Relaxed structures: Pm-3m Sr3BiN(100) on P4/nmm WO3(001)

2 cells of Sr3BiN(100) on 2 of WO3(001), with [001] along [100]; the film is strained by +1.8% and +1.8% in the plane and −0.6% along its normal. The learned potential PET-MAD placed the film on the substrate, for up to three pairs of terminations. DFT then relaxed up to 6 Å on each side of the interface, with the rest of the substrate held and the rest of the film rigid, and the same atoms of each slab alone.

The interface (10 Bi, 10 N, 72 O, 30 Sr and 24 W atoms), relaxed in r2SCAN+rVV10:
146
Lattice="5.3025 0 0 0 10.6049 0 0 0 64" pbc="T T F"
O 0 2.65 7.43
O 0 7.953 7.43
W 0.006 2.653 9.115
W 0.006 7.955 9.115
O 1.351 1.299 9.389
O 3.949 1.298 9.391
O 1.346 4.006 9.38
O 3.942 3.998 9.38
O 1.351 6.601 9.389
O 3.949 6.601 9.391
O 1.346 9.309 9.38
O 3.942 9.301 9.38
W 2.656 0.001 9.806
W 2.656 5.304 9.806
O 5.3 2.655 11.438
O 5.3 7.958 11.438
O 2.653 5.3 11.523
O 2.653 10.602 11.523
W 0 2.651 13.192
W 0 7.954 13.192
O 1.326 1.326 13.449
O 3.977 1.326 13.449
O 1.326 3.977 13.449
O 3.977 3.977 13.449
O 1.326 6.628 13.449
O 3.977 6.628 13.449
O 1.326 9.279 13.449
O 3.977 9.279 13.449
W 2.651 0 13.705
W 2.651 5.302 13.705
O 0 2.651 15.359
O 0 7.954 15.359
O 2.651 0 15.458
O 2.651 5.302 15.458
W 0 2.651 17.112
W 0 7.954 17.112
O 1.326 1.326 17.369
O 3.977 1.326 17.369
O 1.326 3.977 17.369
O 3.977 3.977 17.369
O 1.326 6.628 17.369
O 3.977 6.628 17.369
O 1.326 9.279 17.369
O 3.977 9.279 17.369
W 2.651 0 17.626
W 2.651 5.302 17.626
O 0 2.651 19.28
O 0 7.954 19.28
O 2.651 0 19.379
O 2.651 5.302 19.379
W 0 2.651 21.033
W 0 7.954 21.033
O 1.326 1.326 21.289
O 3.977 1.326 21.289
O 1.326 3.977 21.289
O 3.977 3.977 21.289
O 1.326 6.628 21.289
O 3.977 6.628 21.289
O 1.326 9.279 21.289
O 3.977 9.279 21.289
W 2.651 0 21.546
W 2.651 5.302 21.546
O 0 2.651 23.2
O 0 7.954 23.2
O 2.651 0 23.299
O 2.651 5.302 23.299
W 0 2.651 24.953
W 0 7.954 24.953
O 1.326 1.326 25.21
O 3.977 1.326 25.21
O 1.326 3.977 25.21
O 3.977 3.977 25.21
O 1.326 6.628 25.21
O 3.977 6.628 25.21
O 1.326 9.279 25.21
O 3.977 9.279 25.21
W 2.651 5.307 25.345
W 2.652 0.002 25.416
O 0.012 7.865 27.093
O 5.287 2.638 27.191
O 2.645 5.461 27.233
O 2.661 10.51 27.218
W 5.3 7.969 28.8
W 0.002 2.578 28.981
O 4.096 1.132 29.112
O 1.508 1.427 29.055
O 3.801 3.874 29.07
O 1.183 4.158 29.063
W 2.631 5.327 29.117
O 3.873 9.064 29.232
O 1.162 9.352 29.158
W 2.658 10.532 29.233
O 4.123 6.536 29.313
O 1.368 6.787 29.429
O 2.609 0.074 31.042
Sr 2.665 2.559 30.992
N 0.016 2.733 31.011
Sr 0.014 5.284 31.029
O 2.652 5.098 31.077
Bi 0.007 2.515 33.262
Sr 2.662 9.921 33.263
Sr 2.662 5.401 33.508
Bi 0.009 7.663 33.666
Sr 2.66 2.383 35.82
Sr 0.01 10.299 35.904
N 2.66 10.358 35.912
N 2.66 5.033 35.995
Sr 0.01 5.094 36.005
Sr 2.66 7.726 36.104
Bi 0.009 2.404 38.534
Sr 2.661 5.055 38.534
Bi 0.009 7.706 38.534
Sr 2.661 10.357 38.534
Sr 2.661 2.404 41.122
Sr 0.009 5.055 41.122
N 2.661 5.055 41.122
Sr 2.661 7.706 41.122
Sr 0.009 10.357 41.122
N 2.661 10.357 41.122
Bi 0.009 2.404 43.711
Sr 2.661 5.055 43.711
Bi 0.009 7.706 43.711
Sr 2.661 10.357 43.711
Sr 2.661 2.404 46.3
Sr 0.009 5.055 46.3
N 2.661 5.055 46.3
Sr 2.661 7.706 46.3
Sr 0.009 10.357 46.3
N 2.661 10.357 46.3
Bi 0.009 2.404 48.889
Sr 2.661 5.055 48.889
Bi 0.009 7.706 48.889
Sr 2.661 10.357 48.889
Sr 2.66 7.726 51.344
N 2.66 10.361 51.425
Sr 0.011 5.025 51.483
Sr 0.01 10.381 51.485
Sr 2.661 2.362 51.592
N 2.661 5.061 51.551
Bi 0.006 7.679 53.831
Sr 2.662 5.292 53.982
Bi 0.005 2.416 54.137
Sr 2.658 9.943 54.06
Sr 2.663 2.104 56.412
Sr 0.006 9.885 56.54
N 2.66 10.49 56.458

The strained slab of Pm-3m Sr3BiN(100) alone (10 Bi, 10 N and 30 Sr atoms), relaxed in r2SCAN+rVV10:
50
Lattice="5.3025 0 0 0 10.6049 0 0 0 40.32" pbc="T T F"
Sr 0.021 4.642 7.35
N 2.652 5.249 7.44
Sr 2.661 7.483 7.542
Bi 0.01 7.764 9.747
Sr 2.666 4.663 9.823
Sr 2.664 0.012 9.908
Bi 0.013 2.379 10.031
Sr 2.664 7.679 12.271
N 2.664 10.39 12.33
Sr 0.013 5.089 12.384
N 2.664 5.08 12.42
Sr 0.013 10.357 12.397
Sr 2.664 2.437 12.53
Bi 0.013 2.423 14.981
Sr 2.665 5.074 14.981
Bi 0.013 7.725 14.981
Sr 2.665 10.376 14.981
Sr 2.665 2.423 17.57
Sr 0.013 5.074 17.57
N 2.665 5.074 17.57
Sr 2.665 7.725 17.57
Sr 0.013 10.376 17.57
N 2.665 10.376 17.57
Bi 0.013 2.423 20.159
Sr 2.665 5.074 20.159
Bi 0.013 7.725 20.159
Sr 2.665 10.376 20.159
Sr 2.665 2.423 22.748
Sr 0.013 5.074 22.748
N 2.665 5.074 22.748
Sr 2.665 7.725 22.748
Sr 0.013 10.376 22.748
N 2.665 10.376 22.748
Bi 0.013 2.423 25.337
Sr 2.665 5.074 25.337
Bi 0.013 7.725 25.337
Sr 2.665 10.376 25.337
Sr 2.664 7.745 27.792
Sr 0.015 5.044 27.931
Sr 0.014 10.4 27.933
N 2.664 10.38 27.873
Sr 2.665 2.381 28.04
N 2.665 5.079 27.999
Bi 0.01 7.697 30.279
Sr 2.665 5.311 30.43
Sr 2.661 9.962 30.508
Bi 0.009 2.435 30.585
Sr 2.667 2.123 32.859
N 2.664 10.509 32.906
Sr 0.009 9.904 32.988
